Relaxed structures from a DFT study of Ca on Si's site in GeSi3 (P-4m2)

They can include metastable forms and reference structures, such as a clean host or a free molecule. Learned potentials proposed many of the starting structures, and made any amorphous part.

A periodic cell (CaGe12Si35, charge -2), relaxed in r2SCAN:
48
Lattice="-3.8855 -7.7711 -5.4926 3.8855 -7.7711 5.4926 -7.7711 3.8855 5.4926" pbc="T T T"
Si -5.837 -5.885 -2.865
Ca -1.897 -4.985 -2.276
Si -1.953 -11.608 -1.479
Si -5.813 -7.789 -1.45
Si -1.937 -7.698 -1.454
Si -5.844 -3.961 -1.496
Si -1.946 -2.698 -0.544
Ge -7.744 -3.923 -0.052
Ge -0.055 -11.732 -0.033
Ge -3.859 -7.859 -0.031
Ge -0.028 -7.846 -0.017
Ge -3.95 -3.967 -0.006
Si 0.021 -13.651 1.38
Si -3.917 -9.773 1.384
Si -0.004 -9.778 1.366
Si -7.777 -5.857 1.364
Si -3.892 -5.916 1.368
Si 0.018 -5.881 1.358
Si -7.752 -2.019 1.361
Si -3.843 -1.987 1.372
Si 0.04 -1.934 1.382
Si -5.85 -9.761 2.731
Si -1.949 -9.75 2.711
Si -5.841 -5.875 2.724
Si -1.93 -5.842 2.692
Si -5.804 -1.979 2.672
Si -1.91 -1.973 2.718
Si -9.695 -5.753 2.753
Si -1.934 -7.78 4.022
Si 1.945 -7.74 4.037
Si -5.852 -3.913 4.049
Si -5.826 -0.043 4.023
Si -5.844 -11.698 4.068
Si -5.848 -7.816 4.079
Si -1.944 -3.909 4.059
Ge -3.853 -7.857 5.444
Ge -3.902 -3.926 5.45
Ge -3.879 -0.028 5.441
Ge -0.006 -7.804 5.458
Ge 0.004 -3.926 5.459
Ge -7.701 -0.018 5.508
Si -3.909 -5.888 6.833
Si -3.892 -1.971 6.844
Si -0.048 -5.87 6.865
Si -1.989 -5.855 8.204
Si -5.835 -5.78 8.191
Si -5.826 -1.901 8.207
Ge -3.902 -3.889 10.952

A periodic cell (CaGe12Si35), relaxed in r2SCAN:
48
Lattice="-3.8855 -7.7711 -5.4926 3.8855 -7.7711 5.4926 -7.7711 3.8855 5.4926" pbc="T T T"
Si -5.843 -5.812 -2.858
Ca -1.912 -6.091 -1.802
Si -5.836 -7.746 -1.5
Si -5.855 -3.877 -1.485
Si -1.922 -11.614 -1.424
Si -1.947 -3.366 -1.229
Si -1.938 -8.748 -0.849
Ge -0.015 -15.496 -0.013
Ge -3.962 -7.81 0.003
Ge -7.756 -3.813 -0.038
Ge -3.932 -3.843 -0.035
Si -7.714 -5.799 1.291
Si -3.945 -9.742 1.413
Si -0.024 -9.73 1.362
Si -3.857 -5.811 1.357
Si -0.014 -5.804 1.354
Si -7.84 -1.921 1.44
Si -3.86 -1.9 1.379
Si 0.007 -1.9 1.366
Si 0.074 -13.599 1.47
Si -9.667 -5.832 2.582
Si -5.827 -1.917 2.645
Si -5.874 -9.726 2.749
Si -1.964 -9.692 2.702
Si -5.821 -5.84 2.693
Si -1.934 -5.823 2.716
Si -1.915 -1.94 2.7
Si -5.799 -3.864 3.983
Si -1.937 -3.869 4.038
Si -5.823 0.014 4.01
Si -5.847 -11.658 4.084
Si -5.83 -7.771 4.063
Si -1.956 -7.766 4.053
Si 1.95 -7.704 4.051
Ge -0.002 -7.755 5.439
Ge -3.886 -3.863 5.431
Ge -3.877 0.013 5.418
Ge -7.757 -7.811 5.496
Ge -3.885 -7.792 5.471
Ge -7.686 -3.901 5.474
Ge -0.009 -3.878 5.454
Ge -7.725 0.048 5.464
Si -3.883 -5.809 6.818
Si -3.886 -1.921 6.835
Si -0.04 -5.818 6.851
Si -5.832 -5.707 8.116
Si -1.977 -5.8 8.199
Si -5.818 -1.906 8.188

A periodic cell (CaGe12Si35, atomic moments summing to 0.9 μB), relaxed in r2SCAN:
48
Lattice="-3.8855 -7.7711 -5.4926 3.8855 -7.7711 5.4926 -7.7711 3.8855 5.4926" pbc="T T T"
Si -5.843 -5.791 -2.829
Ca -1.843 -6.563 -2.233
Si -1.953 -11.666 -1.454
Si -5.821 -7.725 -1.47
Si -5.825 -3.86 -1.458
Si -1.918 -3.757 -1.409
Si -1.899 -8.901 -0.6
Ge -7.773 -3.836 -0.052
Ge -0.028 -11.635 -0.031
Ge -7.751 -7.721 -0.042
Ge -3.933 -7.747 0.022
Ge -3.881 -3.835 -0.039
Si -0.056 -9.695 1.35
Si -7.752 -5.773 1.349
Si -7.638 -1.841 1.26
Si -0.004 -13.549 1.367
Si -3.949 -9.706 1.41
Si -3.873 -5.771 1.372
Si 0.014 -5.752 1.373
Si -3.864 -1.895 1.371
Si 0 -1.868 1.39
Si -1.981 -9.678 2.72
Si -9.698 -5.852 2.683
Si -5.825 -5.795 2.711
Si -1.926 -5.783 2.707
Si -5.801 -1.881 2.712
Si -1.926 -1.913 2.725
Si -5.876 -9.703 2.757
Si 1.93 -7.77 4.03
Si -1.935 -7.724 4.038
Si -5.802 -3.843 4.03
Si -5.876 -11.634 4.087
Si -5.859 -7.736 4.053
Si -1.935 -3.853 4.055
Si -5.826 0.055 4.064
Ge -3.89 -7.676 5.415
Ge -0.001 -7.739 5.454
Ge 3.833 -7.729 5.471
Ge -0.002 -3.868 5.47
Ge -7.694 -3.808 5.497
Ge -3.876 -3.834 5.457
Ge -7.756 0.078 5.48
Si -3.916 -5.773 6.858
Si -0.044 -5.805 6.866
Si -3.89 -1.897 6.853
Si -5.863 -5.808 8.18
Si -1.983 -5.785 8.21
Si -5.82 -1.952 8.202

A periodic cell (CaGe12Si35, charge +2), relaxed in r2SCAN:
48
Lattice="-3.8855 -7.7711 -5.4926 3.8855 -7.7711 5.4926 -7.7711 3.8855 5.4926" pbc="T T T"
Ca -2.942 -5.995 -2.863
Si -5.996 -5.813 -2.789
Si -5.771 -7.762 -1.456
Si -1.887 -11.619 -1.357
Si -5.79 -3.877 -1.411
Si -1.782 -3.747 -1.33
Si -1.79 -8.081 -1.163
Ge -3.868 -11.651 -0.005
Ge -7.694 -7.751 -0.024
Ge -3.842 -7.768 -0.004
Ge -11.498 -3.945 0.012
Ge -3.814 -3.913 -0.038
Ge -7.718 -3.848 0.037
Si -1.044 -13.607 0.554
Si -3.865 -9.734 1.417
Si -7.681 -5.829 1.386
Si -3.832 -5.827 1.406
Si -3.866 -1.953 1.391
Si 0.033 -1.957 1.444
Si 0.042 -9.733 1.522
Si 0.046 -5.83 1.466
Si -7.86 -1.935 1.55
Si -5.807 -9.695 2.744
Si -9.635 -5.792 2.689
Si -5.825 -1.95 2.737
Si -1.924 -1.949 2.729
Si -1.942 -9.692 2.765
Si -5.766 -5.823 2.754
Si -1.911 -5.833 2.768
Si -5.734 -11.645 4.073
Si -5.749 -7.767 4.089
Si -1.941 -7.768 4.121
Si -5.75 -3.884 4.088
Si -1.908 -3.877 4.08
Si -5.752 -0.002 4.086
Si 2.014 -7.651 4.207
Ge 0.001 -7.775 5.504
Ge -7.681 -7.677 5.468
Ge -3.829 -3.871 5.493
Ge -7.646 -0.016 5.543
Ge -3.865 -7.792 5.563
Ge -7.614 -3.909 5.587
Si -3.889 -5.797 6.901
Si -0.143 -5.829 6.889
Si -3.839 -1.922 6.879
Si -5.756 -1.892 8.243
Si -5.768 -5.793 8.295
Si -2.004 -5.823 8.268

A periodic cell (CaGe12Si35, charge +2, atomic moments summing to 0.8 μB), relaxed in r2SCAN:
48
Lattice="-3.8855 -7.7711 -5.4926 3.8855 -7.7711 5.4926 -7.7711 3.8855 5.4926" pbc="T T T"
Ca -2.803 -5.948 -2.942
Si -5.939 -5.817 -2.729
Si -1.912 -11.644 -1.393
Si -5.782 -7.778 -1.416
Si -5.799 -3.862 -1.392
Si -1.831 -3.73 -1.255
Si -1.82 -8.046 -1.166
Ge -3.865 -11.641 -0.003
Ge -7.71 -7.755 0.004
Ge -3.852 -7.765 0.018
Ge -7.732 -3.852 0.035
Ge -3.844 -3.874 0.009
Si -0.992 -13.587 0.655
Si -3.863 -9.734 1.429
Si -7.695 -5.819 1.399
Si -3.838 -5.816 1.418
Si 0.049 -5.822 1.445
Si -3.871 -1.922 1.431
Si 0.025 -9.742 1.472
Si -7.754 -1.926 1.481
Si 0.034 -1.92 1.453
Si -5.805 -9.707 2.75
Si -9.644 -5.802 2.706
Si -1.917 -1.947 2.748
Si -1.93 -9.694 2.764
Si -5.775 -5.824 2.761
Si -1.901 -5.822 2.755
Si -5.808 -1.936 2.782
Si -5.76 -11.644 4.086
Si -5.753 -7.778 4.086
Si -1.924 -7.758 4.103
Si 1.963 -7.771 4.094
Si -5.759 -3.89 4.1
Si -1.911 -3.883 4.09
Si -5.765 0.016 4.109
Ge -7.709 -7.678 5.439
Ge -7.721 3.809 5.433
Ge -3.848 -7.78 5.531
Ge 0.015 -7.778 5.497
Ge -3.835 -3.883 5.5
Ge -7.662 0.01 5.549
Ge -7.639 -3.9 5.569
Si -3.87 -5.819 6.897
Si -0.075 -5.824 6.892
Si -3.839 -1.936 6.886
Si -5.79 -5.847 8.232
Si -5.766 -1.932 8.234
Si -1.972 -5.825 8.26

A periodic cell (CaGe12Si35, charge -1, atomic moments summing to 0.5 μB), relaxed in r2SCAN:
48
Lattice="-3.8855 -7.7711 -5.4926 3.8855 -7.7711 5.4926 -7.7711 3.8855 5.4926" pbc="T T T"
Si -5.863 -5.792 -2.843
Ca -1.948 -6.493 -2.051
Si -1.928 -11.649 -1.453
Si -5.835 -7.727 -1.481
Si -5.842 -3.86 -1.462
Si -1.929 -3.691 -1.417
Si -1.918 -8.953 -0.578
Ge -7.763 -7.721 -0.052
Ge -0.032 -15.486 -0.014
Ge -3.952 -7.756 0.02
Ge -7.751 -3.795 -0.029
Ge -3.888 -3.829 -0.049
Si -0.038 -9.69 1.335
Si -7.744 -5.765 1.331
Si 0.009 -13.552 1.418
Si -3.934 -9.716 1.399
Si -3.874 -5.772 1.369
Si 0.006 -5.765 1.36
Si -7.787 -1.87 1.42
Si -3.838 -1.888 1.362
Si 0.02 -1.88 1.37
Si -5.791 -1.894 2.649
Si -1.963 -9.686 2.702
Si -9.688 -5.82 2.667
Si -5.825 -5.803 2.709
Si -1.929 -5.803 2.709
Si -1.906 -1.918 2.708
Si -5.863 -9.711 2.752
Si -1.949 -7.749 4.045
Si 1.947 -7.742 4.031
Si -1.931 -3.86 4.041
Si -5.802 -3.831 4.003
Si -5.822 0.031 4.028
Si -5.85 -11.637 4.094
Si -5.825 -7.748 4.06
Ge 0.006 -7.736 5.437
Ge -3.877 -3.832 5.438
Ge -7.769 -7.768 5.466
Ge -3.874 -7.741 5.468
Ge 0.004 -3.871 5.451
Ge -7.697 -3.819 5.473
Ge -7.751 0.066 5.453
Si -3.908 -5.774 6.838
Si -3.879 -1.899 6.846
Si -0.052 -5.804 6.854
Si -5.856 -5.765 8.161
Si -1.986 -5.784 8.206
Si -5.817 -1.933 8.185

A periodic cell (CaGe12Si35, charge +1, atomic moments summing to 0.4 μB), relaxed in r2SCAN:
48
Lattice="-3.8855 -7.7711 -5.4926 3.8855 -7.7711 5.4926 -7.7711 3.8855 5.4926" pbc="T T T"
Si -5.77 -5.817 -2.828
Ca -1.919 -6.096 -1.795
Si -5.823 -7.753 -1.474
Si -5.825 -3.884 -1.467
Si -1.94 -11.611 -1.421
Si -1.935 -3.394 -1.223
Si -1.936 -8.718 -0.871
Ge -7.768 -3.854 -0.064
Ge -3.957 -7.827 0.034
Ge -3.922 -3.835 -0.008
Si -7.732 -5.805 1.301
Si -7.839 -1.924 1.331
Si 0.1 -13.603 1.357
Si -3.939 -9.753 1.444
Si 0.002 -9.745 1.411
Si -3.852 -5.812 1.367
Si -0.015 -5.804 1.368
Si -3.915 -1.905 1.409
Si -0.029 -1.9 1.385
Si -9.69 -5.837 2.587
Si -1.955 -9.699 2.732
Si -5.828 -5.829 2.683
Si -1.934 -5.818 2.73
Si -5.894 -1.919 2.703
Si -1.95 -1.942 2.73
Si -5.878 -9.722 2.756
Si -5.841 -7.753 4.045
Si -5.82 -3.882 4.013
Si -5.829 0.027 4.031
Si -5.845 -11.674 4.058
Si -1.947 -7.76 4.066
Si 1.942 -7.696 4.063
Si -1.942 -3.874 4.063
Ge -3.904 -7.755 5.445
Ge -3.894 -3.862 5.446
Ge -3.876 0.012 5.429
Ge -7.757 -7.774 5.475
Ge -0.002 -7.765 5.461
Ge -7.693 -3.926 5.516
Ge -0.007 -3.88 5.477
Ge -7.723 0.053 5.49
Si -3.873 -5.808 6.825
Si -3.887 -1.92 6.843
Si 0.009 -5.829 6.857
Si -1.946 -5.812 8.184
Si -5.804 -5.698 8.154
Si -5.819 -1.904 8.196
Ge -3.889 -3.877 10.946

A periodic cell (CaGe12Si35, charge +1, atomic moments summing to 1.3 μB), relaxed in r2SCAN:
48
Lattice="-3.8855 -7.7711 -5.4926 3.8855 -7.7711 5.4926 -7.7711 3.8855 5.4926" pbc="T T T"
Si -5.869 -5.786 -2.775
Ca -2.024 -6.541 -2.357
Si -5.832 -7.739 -1.453
Si -1.957 -11.659 -1.449
Si -5.812 -3.846 -1.43
Si -1.904 -3.788 -1.407
Si -1.937 -8.785 -0.699
Ge -3.89 -11.633 -0.015
Ge -3.964 -7.753 0.048
Ge -7.762 -7.722 -0.028
Ge -7.763 -3.826 -0.032
Ge -3.863 -3.835 -0.033
Si -0.204 -13.534 1.211
Si -7.664 -1.84 1.298
Si -3.928 -9.716 1.427
Si 0.016 -9.694 1.411
Si -7.731 -5.772 1.355
Si -3.858 -5.766 1.38
Si 0.009 -5.76 1.378
Si -3.868 -1.902 1.382
Si -0.007 -1.889 1.395
Si -1.95 -9.676 2.731
Si -9.697 -5.851 2.663
Si -5.81 -5.799 2.714
Si -1.92 -5.784 2.718
Si -5.808 -1.887 2.721
Si -1.932 -1.916 2.73
Si -5.865 -9.704 2.755
Si 1.931 -7.765 4.043
Si -5.82 -7.739 4.047
Si -1.925 -7.721 4.045
Si -5.807 -3.851 4.032
Si -5.834 -11.637 4.076
Si -1.94 -3.852 4.063
Si -5.817 0.052 4.063
Ge -7.771 -7.686 5.425
Ge -3.869 -7.691 5.431
Ge 0.005 -7.749 5.465
Ge -7.695 -3.843 5.516
Ge -3.883 -3.841 5.465
Ge -7.745 0.064 5.477
Si -3.888 -5.779 6.856
Si -0.035 -5.809 6.858
Si -3.884 -1.901 6.857
Si -5.809 -5.819 8.215
Si -1.961 -5.791 8.211
Si -5.815 -1.949 8.204
Ge -3.898 -3.885 10.935

A periodic cell (CaGe12Si35, charge -2), relaxed in r2SCAN:
48
Lattice="-3.8855 -7.7711 -5.4926 3.8855 -7.7711 5.4926 -7.7711 3.8855 5.4926" pbc="T T T"
Si -1.956 -9.717 -2.732
Si -5.871 -5.915 -2.673
Si -1.925 -5.854 -2.692
Si -2.008 -11.706 -1.433
Si -1.91 -7.785 -1.377
Si -5.869 -3.97 -1.353
Si -1.89 -3.939 -1.37
Si -5.853 -7.82 -1.349
Ge -0.019 -15.411 0.029
Ge -3.868 -7.799 0.017
Ge -3.864 -3.899 -0.002
Ge -0.002 -7.68 0.075
Ge -7.791 -3.893 0.054
Ge 0.008 -3.8 0.076
Ca -0.052 -12.733 0.982
Si -3.884 -9.744 1.423
Si -7.767 -5.852 1.434
Si -3.856 -5.835 1.395
Si -3.85 -1.981 1.435
Si 0.013 -1.819 1.39
Si -0.016 -9.664 1.46
Si -0.001 -5.744 1.464
Si -7.757 -1.98 1.507
Si -5.821 -9.812 2.77
Si -1.963 -9.784 2.806
Si 1.926 -9.78 2.771
Si -5.791 -5.865 2.751
Si -1.945 -5.868 2.789
Si 1.932 -5.907 2.797
Si -5.787 -1.987 2.786
Si -1.905 -1.968 2.773
Si -5.854 -11.746 4.116
Si 1.956 -7.86 4.105
Si -5.753 -7.848 4.063
Si -1.939 -7.827 4.132
Si -5.834 -3.923 4.125
Si -1.936 -3.924 4.119
Si -5.834 -0.047 4.131
Ge -7.765 -6.634 4.663
Ge 0.022 -7.807 5.527
Ge -3.889 -3.91 5.531
Ge -3.874 -7.828 5.559
Ge -0.003 -3.947 5.558
Ge -3.893 -0.039 5.551
Si -3.913 -5.865 6.918
Si -3.902 -1.981 6.944
Si -0.017 -5.893 6.973
Si -1.968 -5.895 8.261

A periodic cell (CaGe12Si35), relaxed in r2SCAN:
48
Lattice="-3.8855 -7.7711 -5.4926 3.8855 -7.7711 5.4926 -7.7711 3.8855 5.4926" pbc="T T T"
Si -2.011 -5.802 -2.735
Si -6.812 -5.897 -2.024
Si -1.931 -11.665 -1.499
Si -5.77 -7.87 -1.369
Si -1.87 -7.742 -1.42
Si -1.878 -3.921 -1.382
Si -5.872 -3.859 -1.277
Ge -3.827 -11.663 -0.034
Ge -7.737 -7.809 0.025
Ge -3.801 -7.783 -0.005
Ge -3.83 -3.873 0.004
Ge -7.812 -3.796 0.106
Si 0.048 -9.775 1.384
Si -3.843 -9.738 1.38
Si -7.727 -5.822 1.39
Si -3.821 -5.831 1.374
Si 0.036 -5.832 1.389
Si -3.864 -1.955 1.428
Si 0.055 -1.857 1.361
Si -7.815 -1.886 1.512
Ca -0.77 -13.178 1.716
Si -5.786 -9.769 2.714
Si -1.91 -9.773 2.727
Si -1.894 -5.874 2.742
Si -9.678 -5.779 2.718
Si -5.758 -5.813 2.697
Si -1.88 -1.976 2.715
Si -5.814 -1.946 2.763
Si -5.673 -7.788 3.982
Si -5.801 -11.681 4.096
Si -1.891 -7.825 4.085
Si 1.999 -7.848 4.052
Si -5.778 -3.903 4.082
Si -1.898 -3.921 4.064
Si -5.795 -0.02 4.097
Ge -7.665 -7.519 5.141
Ge -7.741 -11.534 5.451
Ge -3.828 -7.784 5.512
Ge 0.071 -7.832 5.465
Ge -7.728 -3.896 5.476
Ge -3.839 -3.893 5.487
Ge -7.728 0.043 5.518
Si -0.041 -5.869 6.827
Si -3.87 -5.833 6.88
Si -3.876 -1.992 6.926
Si -5.798 -5.894 8.214
Si -1.917 -5.853 8.23
Si -5.818 -2.009 8.234

A periodic cell (CaGe12Si35, atomic moments summing to 1 μB), relaxed in r2SCAN:
48
Lattice="-3.8855 -7.7711 -5.4926 3.8855 -7.7711 5.4926 -7.7711 3.8855 5.4926" pbc="T T T"
Si -1.965 -5.813 -2.737
Si -6.744 -5.834 -2.058
Si -1.906 -11.637 -1.483
Si -1.865 -7.736 -1.413
Si -1.861 -3.912 -1.399
Si -5.816 -7.847 -1.325
Si -5.815 -3.814 -1.323
Ge -3.819 -11.644 -0.027
Ge -3.809 -7.762 -0.006
Ge -3.805 -3.87 -0.002
Ge -7.785 -3.849 0.059
Si 0.042 -9.759 1.373
Si -3.849 -9.716 1.38
Si -7.734 -5.839 1.401
Si -3.825 -5.812 1.377
Si 0.041 -5.83 1.387
Si -3.855 -1.949 1.424
Si 0.054 -1.875 1.368
Si -7.793 -1.915 1.477
Ca -0.707 -13.41 1.677
Si -5.787 -9.735 2.721
Si -1.904 -9.717 2.717
Si -9.687 -5.778 2.73
Si -5.759 -5.806 2.702
Si -1.891 -5.836 2.74
Si -5.809 -1.942 2.75
Si -1.886 -1.944 2.723
Si 1.947 -5.868 2.759
Si -5.713 -7.759 3.999
Si -5.793 -11.67 4.063
Si -1.901 -7.78 4.086
Si 1.983 -7.832 4.05
Si -5.791 -3.89 4.08
Si -1.896 -3.891 4.076
Si -5.807 -0.006 4.094
Ge -7.673 -7.625 5.254
Ge -3.845 -7.801 5.496
Ge 0.059 -7.822 5.476
Ge -7.729 -3.901 5.499
Ge -3.847 -3.906 5.483
Ge -7.735 0.03 5.525
Ge -3.894 -0.064 5.56
Si -0.062 -5.849 6.839
Si -3.897 -5.851 6.868
Si -3.883 -2.008 6.932
Si -5.819 -5.886 8.22
Si -1.963 -5.84 8.215
Ge -3.846 -3.874 10.901

A periodic cell (CaGe12Si35, charge +2), relaxed in r2SCAN:
48
Lattice="-3.8855 -7.7711 -5.4926 3.8855 -7.7711 5.4926 -7.7711 3.8855 5.4926" pbc="T T T"
Si -2.035 -5.857 -2.867
Si -6.565 -5.855 -2.109
Si -1.938 -11.649 -1.462
Si -1.9 -3.91 -1.454
Si -1.911 -7.735 -1.439
Si -5.817 -7.873 -1.282
Si -5.755 -3.821 -1.33
Ge -3.822 -11.651 0.027
Ge -3.814 -7.759 0.01
Ge -11.581 -3.864 0.011
Ge -7.758 -3.927 0.01
Ge -3.784 -3.886 0.009
Ca -0.796 -13.002 1.42
Si -3.854 -9.705 1.396
Si 0.037 -9.672 1.424
Si -7.732 -5.866 1.416
Si -3.81 -5.82 1.39
Si 0.028 -5.814 1.417
Si -3.851 -1.961 1.441
Si 0.024 -1.904 1.404
Si -7.778 -1.946 1.46
Si -5.798 -9.744 2.722
Si -1.922 -9.709 2.738
Si -9.692 -5.791 2.726
Si -5.748 -5.8 2.696
Si -1.894 -5.843 2.765
Si -5.811 -1.966 2.754
Si -1.902 -1.963 2.755
Si -5.649 -7.77 3.986
Si -5.805 -11.656 4.089
Si -1.882 -7.776 4.118
Si 1.99 -7.776 4.134
Si -5.771 -3.899 4.089
Si -1.881 -3.908 4.104
Si -5.815 -0.014 4.11
Ge -7.641 -7.242 5.05
Ge -7.741 -3.842 5.444
Ge -3.827 -7.812 5.521
Ge 0.055 -7.817 5.531
Ge -3.835 -3.913 5.491
Ge -7.768 0.003 5.477
Ge -3.911 -0.083 5.572
Si -3.901 -5.847 6.874
Si -0.082 -5.842 6.923
Si -3.882 -2.019 6.94
Si -5.793 -5.837 8.239
Si -2.008 -5.844 8.257
Si -5.813 -1.983 8.255

A periodic cell (CaGe12Si35, charge +2, atomic moments summing to 0.9 μB), relaxed in r2SCAN:
48
Lattice="-3.8855 -7.7711 -5.4926 3.8855 -7.7711 5.4926 -7.7711 3.8855 5.4926" pbc="T T T"
Si -6.608 -5.898 -2.116
Si -1.927 -11.645 -1.467
Si -1.928 -7.772 -1.432
Si -1.937 -3.886 -1.423
Si -5.813 -7.902 -1.305
Si -5.824 -3.85 -1.302
Ge -3.823 -11.653 0.01
Ge -3.826 -7.773 0.011
Ge -3.831 -3.88 0.015
Ge -7.787 -3.865 0.057
Si -3.856 -9.718 1.395
Si 0.044 -9.696 1.439
Si -7.733 -5.844 1.403
Si -3.814 -5.826 1.383
Si 0.029 -5.825 1.411
Si -3.871 -1.959 1.432
Si -7.77 -1.924 1.446
Si 0.01 -1.913 1.373
Ca -0.802 -12.99 1.489
Si -5.795 -9.746 2.727
Si -1.93 -9.741 2.74
Si -9.705 -5.797 2.693
Si -5.753 -5.785 2.685
Si -1.91 -1.982 2.738
Si -9.716 -1.945 2.724
Si -1.896 -5.862 2.754
Si -5.808 -1.942 2.768
Si -5.638 -7.758 3.98
Si -5.801 -11.657 4.1
Si -1.878 -7.8 4.102
Si 2 -7.78 4.128
Si -5.766 -3.891 4.081
Si -1.883 -3.918 4.088
Si -5.805 -0.007 4.101
Ge -7.623 -7.27 5.067
Ge -7.737 -3.863 5.434
Ge -7.694 -11.587 5.522
Ge -3.814 -7.783 5.514
Ge 0.058 -7.82 5.51
Ge -3.831 -3.901 5.491
Ge -7.757 -0.001 5.471
Ge -3.895 -0.063 5.56
Si -0.072 -5.859 6.879
Si -3.879 -5.833 6.879
Si -3.874 -1.999 6.936
Si -5.779 -5.823 8.242
Si -5.805 -1.987 8.246
Si -1.972 -5.834 8.255

A periodic cell (CaGe12Si35, charge -1, atomic moments summing to 0.5 μB), relaxed in r2SCAN:
48
Lattice="-3.8855 -7.7711 -5.4926 3.8855 -7.7711 5.4926 -7.7711 3.8855 5.4926" pbc="T T T"
Si -1.949 -5.795 -2.716
Si -6.918 -5.839 -1.966
Si -1.896 -11.64 -1.493
Si -5.803 -7.834 -1.37
Si -1.856 -7.738 -1.417
Si -1.864 -3.903 -1.381
Si -5.841 -3.821 -1.328
Ge -3.815 -11.653 -0.055
Ge -3.812 -7.773 -0.019
Ge -3.826 -3.86 -0.003
Ge -7.779 -3.802 0.073
Si 0.042 -9.782 1.363
Si -3.846 -9.727 1.369
Si -7.725 -5.822 1.374
Si -3.831 -5.818 1.371
Si 0.046 -5.832 1.386
Si -3.857 -1.936 1.416
Si 0.063 -1.862 1.356
Si -7.791 -1.882 1.489
Ca -0.749 -13.454 1.826
Si -5.786 -9.744 2.717
Si -1.904 -9.729 2.715
Si -9.671 -5.778 2.716
Si -5.768 -5.812 2.705
Si -1.894 -5.841 2.734
Si -1.88 -1.946 2.712
Si -5.807 -1.933 2.754
Si -5.734 -7.772 4.006
Si 1.991 -7.845 4.042
Si -5.782 -11.672 4.067
Si -1.904 -7.791 4.07
Si -5.788 -3.886 4.074
Si -1.898 -3.891 4.06
Si -5.788 -0.007 4.087
Ge -7.688 -7.717 5.302
Ge -7.73 -11.586 5.416
Ge -3.848 -7.784 5.491
Ge 0.061 -7.812 5.453
Ge -7.722 -3.908 5.498
Ge -3.846 -3.901 5.483
Ge -3.865 -0.056 5.536
Ge -7.717 0.037 5.522
Si -0.024 -5.846 6.813
Si -3.875 -5.843 6.875
Si -3.881 -2.004 6.928
Si -5.815 -5.891 8.206
Si -1.909 -5.841 8.207
Si -5.819 -1.991 8.248

A periodic cell (CaGe12Si35, charge +1, atomic moments summing to 0.4 μB), relaxed in r2SCAN:
48
Lattice="-3.8855 -7.7711 -5.4926 3.8855 -7.7711 5.4926 -7.7711 3.8855 5.4926" pbc="T T T"
Si -2.031 -5.824 -2.788
Si -6.654 -5.9 -2.076
Si -1.931 -11.665 -1.48
Si -1.889 -7.75 -1.432
Si -1.89 -3.913 -1.412
Si -5.795 -7.903 -1.312
Si -5.821 -3.855 -1.296
Ge -3.819 -11.668 0.002
Ge -3.803 -7.781 0.003
Ge -3.809 -3.886 0.006
Ge -7.79 -3.857 0.064
Si -3.849 -9.73 1.385
Si 0.041 -9.723 1.407
Si -7.73 -5.847 1.402
Si -3.81 -5.832 1.379
Si 0.035 -5.828 1.404
Si -3.873 -1.97 1.436
Si 0.027 -1.89 1.382
Ca -0.788 -13.07 1.54
Si -7.808 -1.925 1.485
Si -5.786 -9.76 2.721
Si -1.919 -9.757 2.733
Si -9.691 -5.795 2.717
Si -5.749 -5.804 2.687
Si -1.903 -1.985 2.735
Si -1.892 -5.871 2.754
Si -5.825 -1.958 2.763
Si -5.648 -7.776 3.974
Si -5.805 -11.673 4.092
Si -1.881 -7.815 4.101
Si 1.983 -7.817 4.088
Si -5.77 -3.906 4.084
Si -1.882 -3.928 4.086
Si -5.805 -0.022 4.105
Ge -7.64 -7.375 5.087
Ge -7.729 -11.593 5.475
Ge -3.823 -7.808 5.514
Ge 0.06 -7.834 5.505
Ge -7.73 -3.873 5.459
Ge -3.832 -3.908 5.487
Ge -7.748 0.017 5.499
Ge -3.885 -0.066 5.552
Si -0.069 -5.869 6.883
Si -3.887 -5.847 6.869
Si -3.873 -2.009 6.931
Si -5.794 -5.867 8.226
Si -1.976 -5.852 8.243
Si -5.812 -2.001 8.241

A periodic cell (CaGe12Si35, charge +2), relaxed in r2SCAN:
48
Lattice="-3.8855 -7.7711 -5.4926 3.8855 -7.7711 5.4926 -7.7711 3.8855 5.4926" pbc="T T T"
Si -6.545 -5.862 -2.114
Si -1.904 -11.669 -1.472
Si -1.877 -3.948 -1.458
Si -1.879 -7.752 -1.449
Si -5.723 -3.839 -1.353
Si -5.793 -7.886 -1.298
Ge -3.798 -11.675 0.012
Ge -3.786 -7.784 -0.005
Ge -7.73 -3.951 -0.006
Ge -3.763 -3.907 -0.001
Ca -0.785 -13.18 1.368
Si -3.823 -9.729 1.384
Si 0.067 -9.715 1.415
Si -7.702 -5.888 1.401
Si -3.785 -5.845 1.375
Si 0.054 -5.844 1.401
Si -3.818 -1.986 1.432
Si 0.061 -1.949 1.407
Si -7.759 -1.974 1.451
Si -9.785 -1.994 2.619
Si -5.77 -9.766 2.706
Si -1.89 -9.721 2.726
Si -9.653 -5.808 2.722
Si -5.721 -5.828 2.686
Si -5.785 -1.994 2.735
Si -1.871 -1.984 2.749
Si -1.867 -5.865 2.75
Si -5.633 -7.795 3.979
Si -5.764 -11.69 4.056
Si -1.862 -7.792 4.107
Si 2.006 -7.811 4.106
Si -5.753 -3.927 4.075
Si -1.862 -3.933 4.093
Si -5.792 -0.046 4.092
Ge -7.613 -7.331 5.088
Ge -7.717 -3.879 5.44
Ge -7.666 3.787 5.429
Ge -3.807 -7.843 5.508
Ge 0.079 -7.842 5.519
Ge -3.817 -3.94 5.48
Ge -7.742 -0.027 5.461
Ge -3.889 -0.106 5.558
Si -3.882 -5.878 6.86
Si -0.061 -5.866 6.912
Si -3.858 -2.045 6.925
Si -5.77 -5.881 8.229
Si -1.987 -5.878 8.233
Si -5.788 -2.004 8.243
